Relaxed structures: Pnma SrTa2O6(001) on Fd-3m Bi2Sn2O7(110)

1 cell of SrTa2O6(001) on 1 of Bi2Sn2O7(110), with [010] along [1-10]; the film is strained by −1.6% and −3.6% in the plane and +2.6% along its normal. The learned potential PET-MAD placed the film on the substrate, for up to three pairs of terminations. DFT then relaxed up to 6 Å on each side of the interface, with the rest of the substrate held and the rest of the film rigid, and the same atoms of each slab alone.

The strained slab of Pnma SrTa2O6(001) alone (84 O, 14 Sr and 28 Ta atoms), relaxed in r2SCAN+rVV10:
126
Lattice="7.5026 0 0 0 10.6103 0 0 0 33.6" pbc="T T F"
O 1.739 5.625 6.98
O 5.77 5.625 6.98
O 3.754 7.593 7.209
O 1.607 2.597 7.572
O 5.902 2.597 7.573
O 0.003 7.718 7.65
Ta 1.944 7.355 7.926
Ta 5.564 7.355 7.926
Sr 3.755 1.463 8.061
O 3.755 4.093 8.252
Ta 1.824 4.267 8.311
Ta 5.685 4.268 8.311
Sr 0.003 1 8.549
O 2.141 9.014 8.912
O 5.368 9.015 8.912
O 0.003 4.538 8.955
O 2.103 6.311 9.431
O 5.405 6.312 9.431
O 2.194 0.899 9.841
O 5.315 0.9 9.842
O 2.169 3.745 10.305
O 5.34 3.746 10.306
O 0.003 9.833 10.255
O 0.003 2.174 10.84
Ta 1.874 9.643 10.779
Ta 5.636 9.643 10.778
Sr 0.003 6.131 10.915
O 3.755 9.523 11.237
Ta 1.896 2.152 11.312
Ta 5.615 2.153 11.312
Sr 3.754 5.52 11.254
O 1.475 8.096 11.831
O 6.034 8.097 11.831
O 3.754 2.068 11.893
O 1.623 0.311 12.262
O 5.886 0.311 12.262
O 1.594 5.619 12.709
O 5.914 5.619 12.709
O 1.48 2.809 13.149
O 3.754 7.304 13.089
O 6.028 2.808 13.15
Sr 3.755 0.228 13.708
O 3.754 4.298 13.74
Ta 1.9 7.444 13.694
Ta 5.607 7.447 13.693
O 0.003 7.514 14.129
Sr 0.003 0.981 14.155
Ta 1.857 4.369 14.175
Ta 5.653 4.371 14.175
O 2.279 9.007 14.715
O 5.231 9.011 14.713
O 0.002 4.51 14.781
O 2.162 6.195 15.16
O 5.347 6.196 15.16
O 2.16 0.891 15.584
O 5.348 0.891 15.585
O 2.278 3.703 16.029
O 5.228 3.703 16.028
O 0.003 9.811 15.96
O 0.003 2.214 16.614
Sr 0.003 6.284 16.589
Ta 1.857 9.673 16.568
Ta 5.654 9.676 16.568
Ta 1.901 2.14 17.05
Sr 3.754 5.531 17.033
O 3.754 9.605 17.003
Ta 5.607 2.142 17.051
O 1.48 8.113 17.594
O 6.028 8.115 17.595
O 3.754 1.996 17.654
O 1.593 0.314 18.033
O 5.916 0.315 18.033
O 1.594 5.619 18.462
O 5.914 5.619 18.462
O 3.754 7.304 18.842
O 1.48 2.809 18.902
O 6.028 2.808 18.903
Ta 1.9 7.444 19.447
Ta 5.607 7.447 19.446
Sr 3.755 0.228 19.461
O 3.754 4.298 19.493
Sr 0.003 0.981 19.908
Ta 1.857 4.369 19.928
Ta 5.653 4.371 19.928
O 0.003 7.514 19.882
O 0.002 4.51 20.534
O 2.279 9.007 20.468
O 5.231 9.011 20.466
O 2.162 6.195 20.913
O 5.347 6.196 20.913
O 2.125 0.917 21.361
O 5.385 0.917 21.362
O 0.004 9.752 21.701
O 2.289 3.706 21.787
O 5.22 3.708 21.789
Ta 1.855 9.648 22.305
Ta 5.661 9.652 22.303
O 0.004 2.291 22.488
Sr 0.003 6.273 22.453
Sr 3.754 5.861 22.712
O 3.755 9.656 22.721
Ta 1.909 2.175 22.855
Ta 5.605 2.179 22.856
O 1.646 8.041 23.291
O 5.864 8.045 23.291
O 3.754 1.958 23.433
O 1.579 0.272 23.762
O 5.93 0.273 23.764
O 1.769 5.4 24.134
O 5.738 5.405 24.137
O 1.591 2.688 24.794
O 5.92 2.692 24.791
O 3.755 7.483 24.78
Sr 3.755 0.031 25.055
O 0.004 7.298 25.137
Ta 1.879 7.583 25.331
Ta 5.633 7.583 25.33
Sr 0.005 0.413 25.522
Ta 1.839 4.435 25.68
Ta 5.668 4.439 25.682
O 3.755 4.044 26.025
O 1.871 9.271 26.06
O 5.641 9.272 26.059
O 0.003 4.241 26.366
O 2.04 6.181 26.613
O 5.47 6.183 26.615
